Relaxed crystal structures

Hf2Si (I4/mcm), relaxed in PBEsol:
{"group": "I4/mcm", "cell": {"a": 6.51, "c": 5.144}, "sites": [["Hf", "8h", 0.1568, 0.6568, 0], ["Si", "4a", 0, 0, 0.25]]}
